Relaxed structures: F-43m ScPdSb(110) on F-43m BN(110)

1 cell of ScPdSb(110) on 3 of BN(110), with [1-10] along [1-1-2]; the film is strained by −1.2% and −1.2% in the plane and +1.0% along its normal. The learned potential PET-MAD placed the film on the substrate, for up to three pairs of terminations. DFT then relaxed up to 6 Å on each side of the interface, with the rest of the substrate held and the rest of the film rigid, and the same atoms of each slab alone.

The interface (33 B, 33 N, 10 Pd, 10 Sb and 10 Sc atoms), relaxed in r2SCAN+rVV10:
96
Lattice="2.5531 3.6106 0 -5.1061 3.6106 0 0 0 50.4" pbc="T T F"
N -3.83 2.765 7.506
N -1.277 2.765 7.506
N 1.276 2.765 7.506
B -2.554 3.421 7.725
B 0 3.421 7.725
B -2.554 7.031 7.725
N 0 0.923 8.746
B -1.277 1.801 8.729
N -2.553 4.534 8.746
N 0 4.534 8.746
B -3.83 5.412 8.729
B -1.277 5.412 8.729
N -1.277 2.706 10.053
N 1.276 2.706 10.053
B -2.553 3.607 10.07
B 0 3.607 10.07
N -1.277 6.317 10.053
B -2.553 7.217 10.07
N 0 0.903 11.322
B -1.276 1.805 11.322
B 1.277 1.805 11.322
N -2.553 4.513 11.322
N 0 4.513 11.322
B -1.276 5.416 11.322
B 0 0 12.598
N -3.83 2.708 12.598
N -1.276 2.708 12.598
N 1.276 2.708 12.598
B -2.553 3.611 12.598
B 0 3.611 12.598
N 0 0.903 13.875
B -1.276 1.805 13.875
B 1.277 1.805 13.875
N -2.553 4.513 13.875
N 0 4.513 13.875
B -1.276 5.416 13.875
B 0 0 15.151
N -3.83 2.708 15.151
N -1.276 2.708 15.151
N 1.276 2.708 15.151
B -2.553 3.611 15.151
B 0 3.611 15.151
N 0 0.903 16.428
B -1.276 1.805 16.428
B 1.277 1.805 16.428
N -2.553 4.513 16.428
N 0 4.513 16.428
B -1.276 5.416 16.428
N -3.827 2.71 17.709
N -1.274 2.704 17.707
N 1.272 2.703 17.682
B -2.547 3.605 17.682
B 0.004 3.6 17.688
B 2.543 3.606 17.712
N -0.007 0.903 19.009
B -1.267 1.771 19.012
B 1.262 1.797 18.995
N -2.55 4.544 18.981
N 0.006 4.53 19.008
B -1.267 5.419 19.008
B -2.54 3.5 20.03
B 0.024 3.446 20.087
N 1.265 2.692 20.178
N -1.289 2.795 20.215
B -2.602 7.116 20.232
N -3.81 2.764 20.266
Pd -0.918 3.413 22.366
Sc -0.94 6.06 22.379
Sb -0.807 0.692 22.539
Sb -2.114 4.237 24.65
Sc 0.432 2.463 24.663
Pd -4.649 3.325 24.724
Sb -0.816 0.629 26.94
Sc -3.377 2.437 26.933
Pd -0.835 3.35 26.918
Sc 0.444 2.444 29.183
Pd -4.659 3.344 29.184
Sb -2.094 4.239 29.182
Sb -0.818 0.628 31.441
Sc -3.386 2.444 31.442
Pd -0.829 3.344 31.443
Sc 0.444 2.444 33.701
Pd -4.659 3.344 33.701
Sb -2.094 4.239 33.7
Sb -0.818 0.628 35.959
Sc -3.386 2.444 35.959
Pd -0.829 3.344 35.96
Sc 0.444 2.444 38.218
Pd -4.659 3.344 38.219
Sb -2.094 4.239 38.217
Pd -0.827 3.342 40.441
Sb -0.822 0.634 40.473
Sc -3.376 2.44 40.505
Sc 0.488 2.419 42.611
Pd -4.59 3.3 42.62
Sb -2 4.177 42.891

The strained slab of F-43m ScPdSb(110) alone (10 Pd, 10 Sb and 10 Sc atoms), relaxed in r2SCAN+rVV10:
30
Lattice="2.5531 3.6106 0 -5.1061 3.6106 0 0 0 34.56" pbc="T T F"
Sb -0.466 0.567 6.971
Sc -3.086 2.42 7.232
Pd -0.535 3.324 7.266
Sc 0.695 2.454 9.344
Pd -4.389 3.341 9.41
Sb -1.859 4.26 9.379
Sb -0.574 0.644 11.63
Sc -3.135 2.455 11.638
Pd -0.589 3.362 11.631
Sc 0.685 2.462 13.884
Pd -4.418 3.361 13.885
Sb -1.853 4.256 13.883
Sb -0.576 0.646 16.142
Sc -3.145 2.462 16.143
Pd -0.588 3.361 16.144
Sc 0.685 2.462 18.402
Pd -4.418 3.361 18.402
Sb -1.853 4.256 18.401
Sb -0.576 0.646 20.66
Sc -3.145 2.462 20.661
Pd -0.588 3.361 20.661
Sc 0.685 2.462 22.919
Pd -4.418 3.361 22.92
Sb -1.853 4.256 22.918
Pd -0.586 3.36 25.142
Sb -0.581 0.651 25.174
Sc -3.135 2.457 25.207
Sc 0.729 2.437 27.312
Pd -4.349 3.317 27.321
Sb -1.759 4.194 27.592
